Relaxed point defects in CsScSe2 (P63/mmc)

Each is one defect in a periodic cell, named by the atoms that it adds and removes. Nearby atoms may have rearranged, and its site needn't be the most stable one. Unless it was free, the lattice is the bulk crystal's, which may come from another functional.

One Se vacancy (Cs14Sc14Se27, charge +2), relaxed in r2SCAN:
55
Lattice="8.0855 7.0023 0 -2.0214 10.5034 0 0 0 16.5192" pbc="T T T"
Sc 2.027 3.505 0
Sc 0.009 6.996 -0.002
Sc 4.047 7.011 0.001
Sc 6.061 10.503 0
Sc 4.043 14.005 0.006
Se 0.012 4.658 1.448
Se -0.009 11.668 1.447
Se 4.044 4.683 1.46
Se 2.025 8.17 1.458
Se 6.073 8.181 1.45
Se 4.037 11.661 1.459
Se 6.083 15.167 1.456
Cs 6.106 5.873 4.041
Cs 6.078 12.781 4.044
Cs 1.97 12.857 4.043
Cs 0.003 2.339 4.09
Cs 1.989 5.837 4.095
Cs 4.063 9.301 4.096
Cs 0.026 9.372 4.094
Se 4.165 4.756 6.73
Se 3.918 11.725 6.734
Se 6.084 15.033 6.742
Se 2.023 8.171 6.833
Se 0.013 4.562 6.931
Se 6.155 8.228 6.931
Se -0.091 11.723 6.928
Sc 2.297 3.672 8.095
Sc 5.791 10.653 8.098
Sc 6.073 17.197 8.097
Sc 0.063 6.922 8.278
Sc 4.088 7.092 8.279
Sc 1.921 10.502 8.281
Sc 4.039 14.001 8.31
Se 2.06 5.794 9.732
Se 6.128 5.861 9.72
Se -0.058 9.328 9.727
Se 4.055 9.39 9.722
Se 6.051 12.772 9.716
Se 1.97 12.882 9.727
Cs 2.022 8.17 12.426
Cs 0.006 4.668 12.48
Cs 4.07 4.678 12.451
Cs 6.06 8.173 12.482
Cs -0.003 11.67 12.481
Cs 4.021 11.69 12.452
Cs 6.055 15.143 12.451
Se 0 2.336 15.043
Se 2.03 5.837 15.056
Se 6.067 5.836 15.064
Se -0.005 9.33 15.056
Se 4.037 9.342 15.057
Se 2.017 12.843 15.063
Se 6.059 12.833 15.066
Sc -2.02 10.501 16.518
Sc 2.014 10.502 16.517

One Se vacancy (Cs14Sc14Se27, charge +1, atomic moments summing to 0.4 μB), relaxed in r2SCAN:
55
Lattice="8.0855 7.0023 0 -2.0214 10.5034 0 0 0 16.5192" pbc="T T T"
Se 0.006 4.668 1.459
Se 4.046 4.672 1.457
Se 2.025 8.17 1.454
Se 6.068 8.172 1.457
Se 0.004 11.67 1.457
Se 4.044 11.667 1.459
Se 6.074 15.171 1.457
Cs 0.004 2.334 4.101
Cs 2.003 5.842 4.099
Cs 6.085 5.853 4.078
Cs 4.055 9.316 4.103
Cs 0.02 9.353 4.099
Cs 2.006 12.843 4.079
Cs 6.071 12.815 4.081
Se 4.115 4.716 6.766
Se 2.024 8.173 6.817
Se 3.974 11.706 6.762
Se 6.075 15.094 6.76
Se 0.002 4.605 6.886
Se 6.125 8.202 6.883
Se -0.052 11.699 6.875
Sc 2.186 3.602 8.161
Sc 5.9 10.592 8.168
Sc 6.072 17.312 8.163
Sc 0.031 6.967 8.275
Sc 4.066 7.052 8.277
Sc 1.972 10.506 8.282
Sc 4.042 13.997 8.292
Se 2.025 5.813 9.737
Se 6.095 5.851 9.734
Se -0.029 9.344 9.743
Se 4.057 9.353 9.743
Se 6.065 12.803 9.73
Se 1.994 12.864 9.74
Cs 0 4.641 12.42
Cs 4.06 4.687 12.433
Cs 2.021 8.171 12.422
Cs 6.088 8.187 12.42
Cs -0.028 11.687 12.419
Cs 4.024 11.681 12.434
Cs 6.063 15.145 12.433
Se -0.002 2.336 15.045
Se 2.017 5.833 15.047
Se -0.003 9.342 15.047
Se 4.047 9.337 15.047
Se 6.069 5.841 15.053
Se 2.013 12.842 15.051
Se 6.064 12.831 15.053
Sc 0.004 0.005 16.515
Sc 2.018 3.503 16.515
Sc 0.004 7.001 16.512
Sc 4.044 7.005 16.512
Sc 2.021 10.504 16.511
Sc 6.067 10.501 16.515
Sc 4.045 14.005 16.515

One Cs vacancy (Cs13Sc14Se28, charge -1), relaxed in r2SCAN:
55
Lattice="8.0855 7.0023 0 -2.0214 10.5034 0 0 0 16.5192" pbc="T T T"
Sc 0.007 6.976 -0.001
Sc 4.058 7.017 0.004
Sc 2.004 10.515 0
Se 0.004 4.639 1.421
Se 6.089 8.184 1.418
Se -0.017 11.685 1.417
Se 6.073 15.158 1.448
Se 4.056 4.676 1.45
Se 2.022 8.172 1.465
Se 4.034 11.672 1.457
Cs 1.948 5.731 4.121
Cs 6.137 5.939 4.123
Cs 4.173 9.319 4.122
Cs -0.043 9.455 4.124
Cs 6.121 12.725 4.121
Cs 1.901 12.843 4.121
Se 0.004 4.641 6.829
Se 4.056 4.677 6.796
Se 2.024 8.172 6.781
Se 6.09 8.182 6.825
Se -0.019 11.684 6.826
Se 4.037 11.674 6.792
Se 6.071 15.157 6.797
Sc 0.006 6.983 8.247
Sc 4.06 7.02 8.247
Sc 2.001 10.517 8.246
Sc 0.001 0.009 8.257
Sc 2.016 3.5 8.259
Sc 6.068 10.499 8.257
Sc 4.043 14.003 8.255
Se -0.002 2.336 9.75
Se 2.032 5.841 9.726
Se 6.062 5.829 9.729
Se 0 9.326 9.725
Se 4.028 9.344 9.726
Se 2.023 12.842 9.733
Se 6.058 12.839 9.727
Cs -0.005 4.683 12.383
Cs 4.041 4.661 12.383
Cs 2.022 8.17 12.384
Cs 6.052 8.161 12.383
Cs 0.014 11.67 12.383
Cs 4.045 11.672 12.384
Cs 6.059 15.169 12.383
Se -0.002 2.336 15.019
Se 2.034 5.843 15.037
Se 6.061 5.827 15.039
Se 0 9.323 15.044
Se 4.03 9.34 15.043
Se 2.021 12.842 15.036
Se 6.056 12.842 15.035
Sc 0.001 0.006 16.509
Sc 2.016 3.503 16.509
Sc 6.069 10.502 16.509
Sc 4.043 14.001 16.514

One Sc vacancy (Cs14Sc13Se28, charge -3), relaxed in r2SCAN:
55
Lattice="8.0855 7.0023 0 -2.0214 10.5034 0 0 0 16.5192" pbc="T T T"
Sc 6.096 10.44 0.003
Sc 1.945 10.515 0.005
Sc 4.086 14.066 0.009
Se 4.05 11.671 1.42
Se 0.026 4.646 1.471
Se 4.052 4.698 1.473
Se 1.992 8.158 1.47
Se 5.919 8.259 1.525
Se 0.157 11.755 1.538
Se 6.054 15.009 1.53
Cs 0.015 2.272 3.963
Cs 2.025 5.829 4.046
Cs 6.108 5.879 3.968
Cs -0.058 9.356 3.968
Cs 3.935 9.394 4.06
Cs 6.072 12.721 4.062
Cs 2.134 12.907 4.062
Se 0.013 4.653 6.791
Se 4.053 4.684 6.792
Se 2.008 8.167 6.792
Se 6.069 8.176 6.779
Se 0.007 11.665 6.776
Se 4.047 11.67 6.828
Se 6.059 15.171 6.778
Sc 0.001 0 8.258
Sc 2.023 3.489 8.251
Sc -0.011 7.007 8.251
Sc 4.052 7.009 8.252
Sc 2.012 10.498 8.263
Sc 6.075 10.499 8.264
Sc 4.042 14.017 8.264
Se 0.004 2.336 9.738
Se 2.017 5.836 9.687
Se 6.058 5.841 9.739
Se -0.004 9.329 9.737
Se 4.056 9.339 9.724
Se 2.012 12.823 9.724
Se 6.051 12.852 9.725
Cs 3.929 4.598 12.454
Cs -0.006 4.785 12.453
Cs 2.129 8.112 12.455
Cs 6.122 8.15 12.547
Cs -0.044 11.626 12.546
Cs 4.039 11.677 12.469
Cs 6.049 15.235 12.552
Se 0.009 2.497 14.986
Se 5.909 5.751 14.978
Se 0.145 9.245 14.99
Se 4.073 9.348 15.046
Se 2.013 12.808 15.042
Se 6.039 12.859 15.045
Se 2.013 5.837 15.095
Sc 1.979 3.439 16.507
Sc 4.119 6.99 16.51
Sc -0.031 7.067 16.515

One Sc vacancy (Cs14Sc13Se28, charge -2, atomic moments summing to 0.6 μB), loosely relaxed in r2SCAN:
55
Lattice="8.0855 7.0023 0 -2.0214 10.5034 0 0 0 16.5192" pbc="T T T"
Sc 1.996 3.451 0.007
Sc 4.108 7.011 0.017
Sc 6.071 10.444 0.023
Se 4.06 11.69 1.436
Se 0.015 4.656 1.476
Se 4.057 4.686 1.474
Se 2.004 8.156 1.467
Se 5.943 8.24 1.512
Se 0.161 11.742 1.521
Se 6.057 14.994 1.504
Cs 0.015 2.278 4.001
Cs 6.106 5.87 4.006
Cs -0.039 9.339 4.007
Cs 2.033 5.831 4.08
Cs 3.955 9.384 4.091
Cs 6.078 12.734 4.116
Cs 2.124 12.894 4.108
Se 0.01 4.651 6.794
Se 4.058 4.683 6.795
Se 2.008 8.171 6.789
Se 6.071 8.175 6.783
Se 0.008 11.663 6.784
Se 4.047 11.669 6.827
Se 6.061 15.172 6.786
Sc 2.023 3.492 8.25
Sc 0 0 8.258
Sc -0.006 7.007 8.251
Sc 4.049 7.011 8.251
Sc 2.016 10.496 8.265
Sc 6.071 10.499 8.265
Sc 4.041 14.014 8.266
Se 0.004 2.334 9.73
Se 2.018 5.837 9.689
Se 6.057 5.843 9.732
Se -0.007 9.331 9.731
Se 4.056 9.335 9.727
Se 2.007 12.823 9.72
Se 6.054 12.855 9.721
Cs 3.941 4.611 12.408
Cs -0.014 4.772 12.399
Cs 2.109 8.121 12.424
Cs 4.031 11.675 12.435
Cs 6.104 8.167 12.508
Cs -0.041 11.637 12.509
Cs 6.049 15.227 12.514
Se 0.007 2.512 15.011
Se 5.903 5.764 14.994
Se 0.122 9.266 15.003
Se 4.06 9.35 15.048
Se 2.008 12.82 15.042
Se 6.048 12.849 15.038
Se 2.005 5.816 15.08
Sc -0.008 7.062 16.492
Sc 1.957 10.495 16.499
Sc 4.068 14.054 16.508

One interstitial Se atom (Cs14Sc14Se29, charge -2), loosely relaxed in r2SCAN:
57
Lattice="8.0855 7.0023 0 -2.0214 10.5034 0 0 0 16.5192" pbc="T T T"
Se -0.019 11.634 1.219
Se 4.053 4.694 1.332
Se 5.997 8.183 1.342
Se 0.004 4.65 1.359
Se 2.011 8.108 1.383
Se 4.061 11.653 1.35
Se 6.017 15.146 1.403
Cs 2.116 5.49 4.127
Cs 6.214 6.178 4.126
Cs -0.011 8.919 4.113
Cs 3.682 9.547 4.128
Cs 7.554 9.52 4.112
Cs 6.304 12.802 4.13
Cs 2.994 13.466 4.11
Se 0.358 12.019 4.165
Se 6.017 15.145 6.842
Se 0.001 4.643 6.889
Se 4.053 4.688 6.915
Se 2.005 8.109 6.863
Se 5.994 8.185 6.903
Se 4.054 11.656 6.897
Se -0.022 11.631 7.054
Sc 2.01 3.441 8.345
Sc -0.015 6.978 8.309
Sc 4.017 6.991 8.335
Sc 8.082 7.002 8.338
Sc 1.966 10.478 8.341
Sc 6.035 10.498 8.338
Sc 4.024 13.999 8.337
Se -0.047 2.336 9.805
Se 1.992 5.818 9.782
Se 6.04 5.818 9.795
Se -0.036 9.266 9.801
Se 4.015 9.321 9.798
Se 2.034 12.822 9.809
Se 6.049 12.834 9.777
Cs -0.021 4.671 12.383
Cs 4.007 4.664 12.385
Cs 6.051 8.146 12.385
Cs 2.01 8.153 12.384
Cs -0.027 11.635 12.382
Cs 4.048 11.648 12.384
Cs 6.029 15.145 12.383
Se -0.037 2.336 14.968
Se 1.993 5.819 14.988
Se 6.046 5.817 14.975
Se -0.031 9.274 14.972
Se 4.017 9.324 14.974
Se 2.033 12.82 14.965
Se 6.05 12.835 14.991
Sc 0.002 0.004 16.435
Sc 2.014 3.441 16.43
Sc 4.021 6.992 16.431
Sc 1.967 10.481 16.436
Sc 6.038 10.498 16.43
Sc 4.028 14.003 16.433
Sc -0.011 6.979 16.456

One interstitial Se atom (Cs14Sc14Se29, charge -1, atomic moments summing to 0.7 μB), relaxed in r2SCAN:
57
Lattice="8.0855 7.0023 0 -2.0214 10.5034 0 0 0 16.5192" pbc="T T T"
Se 4.068 4.705 1.341
Se 6.002 8.182 1.348
Se -0.005 11.665 1.301
Se -0.001 4.685 1.381
Se 2.032 8.119 1.357
Se 4.065 11.66 1.371
Se 6.026 15.146 1.391
Cs 2.131 5.523 4.123
Cs 6.263 6.117 4.124
Cs 0.045 8.644 4.1
Cs 3.704 9.466 4.123
Cs 7.481 9.577 4.102
Cs 6.127 12.786 4.131
Cs 2.731 13.337 4.099
Se 0.132 11.726 4.22
Se 0.004 4.677 6.862
Se 4.071 4.7 6.899
Se 2.03 8.123 6.882
Se 6.008 8.185 6.893
Se 4.061 11.662 6.872
Se 6.034 15.152 6.851
Se -0.001 11.664 6.994
Sc 2.024 3.496 8.322
Sc -0.003 6.993 8.316
Sc 4.034 7.003 8.345
Sc 8.075 7.008 8.313
Sc 2.01 10.494 8.322
Sc 6.051 10.507 8.33
Sc 4.042 14.005 8.334
Se -0.021 2.343 9.774
Se 2.003 5.831 9.793
Se 6.061 5.832 9.797
Se -0.018 9.312 9.776
Se 4.033 9.341 9.802
Se 2.03 12.837 9.784
Se 6.063 12.839 9.782
Cs -0.014 4.653 12.383
Cs 4.026 4.663 12.387
Cs 2.009 8.168 12.386
Cs 6.069 8.169 12.387
Cs -0.014 11.669 12.384
Cs 4.034 11.684 12.384
Cs 6.065 15.166 12.385
Se -0.017 2.34 14.999
Se 2 5.826 14.974
Se 6.063 5.833 14.971
Se -0.019 9.32 14.998
Se 4.028 9.344 14.968
Se 2.021 12.835 14.991
Se 6.059 12.836 14.98
Sc -0.005 6.991 16.44
Sc 4.032 7.003 16.417
Sc 6.047 10.505 16.432
Sc 4.04 14.007 16.429
Sc 2.019 3.487 16.459
Sc 8.082 7.012 16.467
Sc 1.997 10.5 16.459

One interstitial Cs atom (Cs15Sc14Se28, charge +1), loosely relaxed in r2SCAN:
57
Lattice="8.0855 7.0023 0 -2.0214 10.5034 0 0 0 16.5192" pbc="T T T"
Sc 6.142 10.455 0.016
Se 1.982 8.045 1.292
Se 0.217 11.542 1.285
Se 6.154 15.27 1.291
Se 0.039 4.62 1.505
Se 4.131 4.623 1.494
Se 6.169 8.155 1.496
Se 4.135 11.588 1.497
Cs 0.759 1.963 3.88
Cs 3.515 8.868 3.918
Cs 5.888 13.559 3.913
Cs 1.976 5.643 4.169
Cs 6.027 5.993 4.187
Cs 0.062 9.251 4.202
Cs 2.238 12.776 4.177
Cs 6.172 10.491 4.491
Se 0.07 4.636 6.84
Se 4.113 4.628 6.793
Se 2.054 8.103 6.845
Se 6.136 8.145 6.836
Se 0.109 11.614 6.836
Se 4.106 11.629 6.828
Se 6.121 15.179 6.845
Sc 2.1 3.467 8.277
Sc 0.06 6.965 8.298
Sc 4.103 6.953 8.28
Sc -1.95 10.472 8.295
Sc 2.087 10.458 8.292
Sc 4.098 13.976 8.281
Sc 6.128 10.471 8.367
Se 0.078 2.305 9.734
Se 2.089 5.792 9.731
Se 6.118 5.8 9.724
Se 0.064 9.297 9.744
Se 4.104 9.284 9.737
Se 2.088 12.804 9.721
Se 6.114 12.812 9.74
Cs 0.054 4.644 12.384
Cs 4.119 4.627 12.37
Cs 2.113 8.104 12.377
Cs 6.162 8.126 12.381
Cs 4.102 11.606 12.381
Cs 0.079 11.66 12.379
Cs 6.108 15.121 12.38
Se 0.079 9.283 14.949
Se 0.086 2.346 15.048
Se 2.103 5.754 15.037
Se 6.113 5.801 15.04
Se 4.168 9.255 15.035
Se 2.124 12.813 15.034
Se 6.092 12.766 15.043
Sc 0.025 6.928 16.41
Sc 2.148 10.408 16.395
Sc -1.92 10.511 16.395
Sc 2.128 3.466 16.497
Sc 4.122 6.933 16.494
Sc 4.104 13.971 16.489

One interstitial Sc atom (Cs14Sc15Se28, charge +3), relaxed in r2SCAN:
57
Lattice="8.0855 7.0023 0 -2.0214 10.5034 0 0 0 16.5192" pbc="T T T"
Sc 2.015 12.842 1.306
Se -0.056 4.684 1.44
Se 2.029 8.107 1.442
Se 6.067 8.166 1.417
Se 6.121 15.202 1.44
Se 4.032 4.795 1.498
Se -0.106 11.602 1.5
Se 4.154 11.624 1.479
Cs -0.035 2.346 4.247
Cs 6.095 5.857 4.245
Cs 4.048 9.301 4.244
Cs 1.994 5.841 4.259
Cs 0.007 9.31 4.259
Cs 6.082 12.856 4.261
Cs 2.021 12.839 4.586
Se 0.004 4.666 6.817
Se 4.047 4.697 6.834
Se 2.022 8.174 6.813
Se 6.064 8.168 6.817
Se -0.026 11.658 6.832
Se 4.068 11.653 6.833
Se 6.061 15.168 6.815
Sc 2.011 3.509 8.282
Sc -0.002 7.004 8.265
Sc 4.038 7.023 8.271
Sc 8.067 6.99 8.271
Sc 2.017 10.492 8.28
Sc 6.081 10.494 8.272
Sc 4.054 14.006 8.281
Se 0.004 2.327 9.72
Se 2.021 5.838 9.712
Se 6.049 5.831 9.717
Se -0.009 9.34 9.713
Se 4.039 9.349 9.72
Se 2.017 12.837 9.71
Se 6.061 12.833 9.714
Cs -0.004 4.673 12.237
Cs 2.014 8.165 12.237
Cs 6.059 8.168 12.234
Cs 6.067 15.174 12.237
Cs 4.033 4.641 12.277
Cs 0.025 11.676 12.278
Cs 4.019 11.691 12.28
Se -0.029 2.303 14.974
Se 2.032 5.892 14.99
Se 6.052 5.865 14.985
Se -0.054 9.311 14.994
Se 4.075 9.324 14.984
Se 6.112 12.806 14.988
Se 2.016 12.838 15.287
Sc 1.705 3.712 16.326
Sc 1.999 10.126 16.337
Sc 4.383 14.166 16.334
Sc -0.001 6.999 16.476
Sc 8.011 6.989 16.453
Sc 4.073 7.074 16.456
Sc 6.12 10.437 16.462

One interstitial Sc atom (Cs14Sc15Se28, charge +2, atomic moments summing to 0.8 μB), relaxed in r2SCAN:
57
Lattice="8.0855 7.0023 0 -2.0214 10.5034 0 0 0 16.5192" pbc="T T T"
Sc 1.978 12.805 1.292
Se -0.043 4.684 1.444
Se 6.057 8.17 1.425
Se 6.115 15.198 1.444
Se 4.102 4.789 1.489
Se 2.028 8.11 1.464
Se -0.166 11.569 1.513
Se 4.177 11.642 1.491
Cs -0.047 2.354 4.204
Cs 2.008 5.829 4.201
Cs 6.11 5.867 4.205
Cs 0.008 9.3 4.219
Cs 4.05 9.303 4.192
Cs 6.094 12.863 4.214
Cs 2.026 12.84 4.55
Se 0.009 4.667 6.809
Se 4.048 4.698 6.823
Se 2.022 8.172 6.806
Se 6.064 8.171 6.814
Se -0.027 11.657 6.823
Se 4.07 11.654 6.823
Se 6.062 15.167 6.813
Sc 2.014 3.509 8.28
Sc 0 7.002 8.266
Sc 4.037 7.021 8.269
Sc 8.068 6.991 8.271
Sc 2.016 10.494 8.276
Sc 6.081 10.497 8.27
Sc 4.05 14.006 8.28
Se 0.005 2.33 9.724
Se 2.021 5.837 9.717
Se 6.048 5.831 9.721
Se -0.006 9.339 9.717
Se 4.037 9.349 9.72
Se 2.017 12.837 9.717
Se 6.057 12.835 9.718
Cs 4.028 4.645 12.321
Cs -0.003 4.679 12.281
Cs 2.015 8.167 12.289
Cs 6.056 8.168 12.268
Cs 0.026 11.673 12.323
Cs 4.019 11.688 12.327
Cs 6.06 15.173 12.277
Se -0.036 2.304 14.964
Se 2.027 5.898 14.994
Se 6.046 5.871 14.982
Se -0.067 9.304 14.991
Se 4.084 9.317 14.977
Se 6.105 12.814 14.997
Se 2.021 12.852 15.237
Sc 1.75 3.66 16.338
Sc 4.351 14.174 16.346
Sc 1.997 10.2 16.364
Sc 0.016 6.994 16.48
Sc 8.027 6.986 16.451
Sc 4.05 7.077 16.463
Sc 6.1 10.434 16.462

Se in place of one Cs atom (Cs13Sc14Se29, charge +1), relaxed in r2SCAN:
56
Lattice="8.0855 7.0023 0 -2.0214 10.5034 0 0 0 16.5192" pbc="T T T"
Sc -0.057 7.097 0.003
Sc 3.992 14.026 0.038
Se 0.006 4.799 1.403
Se 4.001 4.708 1.46
Se 2.063 8.163 1.474
Se 4.048 11.691 1.48
Se -0.159 11.856 1.508
Se 6.048 15.246 1.45
Se 6.274 8.398 1.55
Se 0.03 1.554 3.054
Cs 1.932 5.693 4.231
Cs 6.071 5.829 4.245
Cs 0.01 9.32 4.238
Cs 6.133 12.709 4.215
Cs 4.123 9.318 4.264
Cs 1.946 12.849 4.252
Se 4.041 4.66 6.837
Se 2.025 8.137 6.818
Se 6.092 8.166 6.822
Se -0.025 11.67 6.812
Se 4.029 11.663 6.818
Se 6.07 15.132 6.82
Se -0.004 4.631 6.856
Sc 2.003 3.485 8.274
Sc -0.001 6.964 8.279
Sc 4.057 7.001 8.27
Sc 1.996 10.495 8.259
Sc 6.068 10.486 8.266
Sc 4.04 13.99 8.274
Sc 6.065 17.497 8.253
Se -0.009 2.314 9.746
Se 6.058 5.82 9.736
Se -0.004 9.326 9.73
Se 4.039 9.337 9.73
Se 2.014 12.816 9.735
Se 2.029 5.828 9.756
Se 6.036 12.829 9.753
Cs 4.046 4.613 12.328
Cs -0.039 4.684 12.29
Cs 2.035 8.205 12.292
Cs 6.054 8.157 12.3
Cs -0.009 11.691 12.327
Cs 6.073 15.211 12.308
Cs 4.01 11.655 12.358
Se -0.022 2.374 15.032
Se 1.959 5.89 14.96
Se 6.021 12.95 15.017
Se 6.01 5.868 15.089
Se 0.053 9.41 15.09
Se 4.201 9.257 15.155
Se 1.935 12.773 15.218
Sc 1.926 3.647 16.444
Sc 3.864 6.848 16.44
Sc 6.059 17.452 16.41
Sc 2.262 10.364 16.49
Sc 6.154 10.735 16.471

Se in place of one Cs atom (Cs13Sc14Se29, charge -1), loosely relaxed in r2SCAN:
56
Lattice="8.0855 7.0023 0 -2.0214 10.5034 0 0 0 16.5192" pbc="T T T"
Se 0.073 4.711 1.321
Se 0.106 11.692 1.326
Se 4.057 4.687 1.432
Se 4.092 11.705 1.433
Se 6.117 15.179 1.426
Se 2.035 8.179 1.455
Se 6.33 8.31 1.455
Se 7.268 8.84 3.58
Cs -0.199 9.58 4.131
Cs 6.186 12.536 4.129
Cs 1.899 5.709 4.159
Cs 6.03 5.755 4.177
Cs 3.961 9.285 4.179
Cs 1.851 12.828 4.152
Se 4.016 4.656 6.85
Se 1.974 8.152 6.822
Se 4.018 11.664 6.824
Se 6.062 15.126 6.825
Se 0 4.628 6.892
Se 6.049 8.153 6.887
Se -0.026 11.685 6.887
Sc 2.001 3.493 8.31
Sc -0.009 6.97 8.284
Sc 4.037 7.014 8.269
Sc 8.06 6.994 8.273
Sc 1.983 10.502 8.271
Sc 6.054 10.473 8.279
Sc 4.038 13.989 8.272
Se 6.049 5.816 9.746
Se 4.018 9.337 9.747
Se -0.018 2.318 9.782
Se 2.027 5.836 9.776
Se -0.016 9.318 9.759
Se 2.03 12.831 9.762
Se 6.038 12.831 9.759
Cs 0.003 4.698 12.358
Cs 4.089 4.679 12.378
Cs 2.068 8.189 12.363
Cs 6.063 8.159 12.378
Cs 4.072 11.629 12.382
Cs 0.04 11.684 12.359
Cs 6.049 15.211 12.376
Se 0.057 2.356 14.972
Se 2.068 5.868 14.997
Se 0.085 9.346 14.99
Se 2.097 12.865 15.006
Se 6.088 12.904 14.997
Se 6.084 5.914 15.116
Se 4.136 9.31 15.095
Sc 2.055 3.49 16.453
Sc 0.031 7.03 16.5
Sc 3.947 6.961 16.5
Sc -1.86 10.501 16.457
Sc 2.109 10.531 16.491
Sc 6.146 10.633 16.454
Sc 4.073 14.046 16.514

Se in place of one Cs atom (Cs13Sc14Se29, charge -3), loosely relaxed in r2SCAN:
56
Lattice="8.0855 7.0023 0 -2.0214 10.5034 0 0 0 16.5192" pbc="T T T"
Se 0.003 4.675 1.249
Se 6.072 8.157 1.242
Se 0.003 11.661 1.25
Se 4.05 4.678 1.414
Se 2.021 8.166 1.445
Se 4.023 11.657 1.41
Se 6.082 15.149 1.405
Se -0.016 2.336 4.122
Cs 1.822 5.577 4.116
Cs 6.232 6.097 4.117
Cs 4.375 9.296 4.117
Cs -0.135 9.62 4.118
Cs 6.203 12.552 4.117
Cs 1.665 12.834 4.119
Se 4.051 4.676 6.822
Se 2.016 8.165 6.784
Se 4.016 11.66 6.822
Se 6.073 15.147 6.83
Se -0.002 4.668 6.999
Se 6.072 8.156 6.999
Se -0.006 11.661 6.992
Sc 2.014 3.499 8.326
Sc 0.01 6.994 8.291
Sc 4.035 7.011 8.278
Sc -2.017 10.491 8.335
Sc 2 10.493 8.287
Sc 6.054 10.494 8.327
Sc 4.037 13.995 8.26
Se -0.011 2.331 9.839
Se 2.033 5.839 9.793
Se 6.046 5.795 9.77
Se 0.002 9.306 9.806
Se 4.014 9.333 9.789
Se 2.047 12.838 9.772
Se 6.035 12.853 9.773
Cs 4.031 4.644 12.38
Cs -0.017 4.713 12.38
Cs 6.029 8.131 12.38
Cs 2.023 8.161 12.38
Cs 0.044 11.653 12.38
Cs 4.044 11.66 12.38
Cs 6.06 15.17 12.38
Se -0.005 2.329 14.911
Se 2.04 5.838 14.965
Se 6.056 5.795 14.988
Se 0.001 9.305 14.955
Se 4.022 9.34 14.974
Se 2.049 12.846 14.989
Se 6.035 12.852 14.985
Sc 2.013 3.499 16.437
Sc -2.013 10.498 16.429
Sc 6.069 10.495 16.435
Sc 0.015 6.991 16.463
Sc 4.044 7.012 16.473
Sc 2.004 10.495 16.466
Sc 4.043 13.997 16.499

Se in place of one Cs atom (Cs13Sc14Se29, charge -2, atomic moments summing to 0.6 μB), relaxed in r2SCAN:
56
Lattice="8.0855 7.0023 0 -2.0214 10.5034 0 0 0 16.5192" pbc="T T T"
Se -0.001 4.662 1.289
Se 6.065 8.159 1.288
Se 0.002 11.664 1.287
Se 4.052 4.675 1.425
Se 4.025 11.661 1.423
Se 6.076 15.151 1.42
Se 2.022 8.165 1.452
Se -0.003 2.343 4.12
Cs 1.862 5.635 4.119
Cs 6.194 6.041 4.118
Cs 4.298 9.297 4.118
Cs -0.097 9.566 4.118
Cs 6.179 12.616 4.118
Cs 1.76 12.834 4.118
Se 4.051 4.674 6.814
Se 2.02 8.164 6.782
Se 4.023 11.661 6.814
Se 6.073 15.15 6.818
Se -0.004 4.66 6.949
Se 6.064 8.158 6.949
Se -0.003 11.663 6.95
Sc 2.017 3.5 8.311
Sc 0.008 6.994 8.275
Sc 4.035 7.004 8.274
Sc 2.008 10.493 8.278
Sc 6.054 10.496 8.312
Sc 4.038 13.996 8.257
Sc 6.062 17.495 8.316
Se -0.008 2.328 9.812
Se 2.027 5.841 9.775
Se 6.048 5.803 9.76
Se 0 9.311 9.777
Se 4.018 9.33 9.771
Se 2.038 12.836 9.761
Se 6.042 12.848 9.757
Cs -0.014 4.699 12.38
Cs 4.035 4.651 12.38
Cs 6.031 8.134 12.38
Cs 2.019 8.162 12.38
Cs 0.031 11.654 12.38
Cs 4.047 11.663 12.38
Cs 6.053 15.167 12.38
Se -0.005 2.328 14.948
Se 2.029 5.841 14.983
Se 6.052 5.803 15
Se 0.001 9.312 14.981
Se 4.022 9.33 14.986
Se 2.041 12.839 14.997
Se 6.042 12.849 15.001
Sc 2.021 3.501 16.447
Sc 6.057 10.497 16.447
Sc 6.065 17.496 16.445
Sc 0.009 6.994 16.479
Sc 4.038 7.003 16.481
Sc 2.012 10.495 16.475
Sc 4.04 13.996 16.504

Se in place of one Sc atom (Cs14Sc13Se29, charge +1), relaxed in r2SCAN:
56
Lattice="8.0855 7.0023 0 -2.0214 10.5034 0 0 0 16.5192" pbc="T T T"
Sc 2.041 3.527 0.005
Sc 0.009 6.97 0
Sc 4.012 7.011 0.005
Se 6.1 8.142 1.429
Se -0.037 11.645 1.421
Se 6.071 15.22 1.42
Se -0.008 4.686 1.464
Se 4.027 4.652 1.459
Se 2.036 8.176 1.456
Se 4.051 11.68 1.478
Cs 0.001 2.338 4.155
Cs 2.023 5.838 4.155
Cs 6.066 5.825 4.159
Cs 0.001 9.34 4.155
Cs 4.07 9.322 4.161
Cs 1.995 12.824 4.163
Cs 6.071 12.87 4.163
Se 0.001 4.674 6.802
Se 4.042 4.668 6.803
Se 2.027 8.167 6.799
Se 6.07 8.166 6.791
Se -0.001 11.667 6.798
Se 4.045 11.671 6.796
Se 6.068 15.177 6.797
Sc 2.019 3.498 8.257
Sc -0.003 7.009 8.26
Sc 4.048 7.007 8.259
Sc 8.083 7.003 8.258
Sc 2.018 10.502 8.258
Sc 6.064 10.498 8.256
Sc 4.045 14.009 8.257
Se -0.005 2.332 9.718
Se 2.019 5.836 9.718
Se 6.064 5.837 9.721
Se -0.008 9.343 9.721
Se 4.036 9.34 9.72
Se 2.022 12.842 9.714
Se 6.061 12.832 9.715
Cs -0.009 4.636 12.353
Cs 4.069 4.685 12.354
Cs 1.995 8.188 12.354
Cs 6.061 8.169 12.361
Cs -0.004 11.683 12.358
Cs 4.04 11.667 12.361
Cs 6.061 15.17 12.358
Se 2.013 5.828 15.04
Se -0.007 2.289 15.093
Se 6.101 5.86 15.094
Se 4.026 9.332 15.057
Se -0.039 9.366 15.092
Se 6.07 12.82 15.051
Se 2.035 12.858 15.055
Se 8.085 7.001 16.517
Sc 2.055 10.499 16.511
Sc 6.054 10.533 16.516
Sc 4.022 13.978 16.51
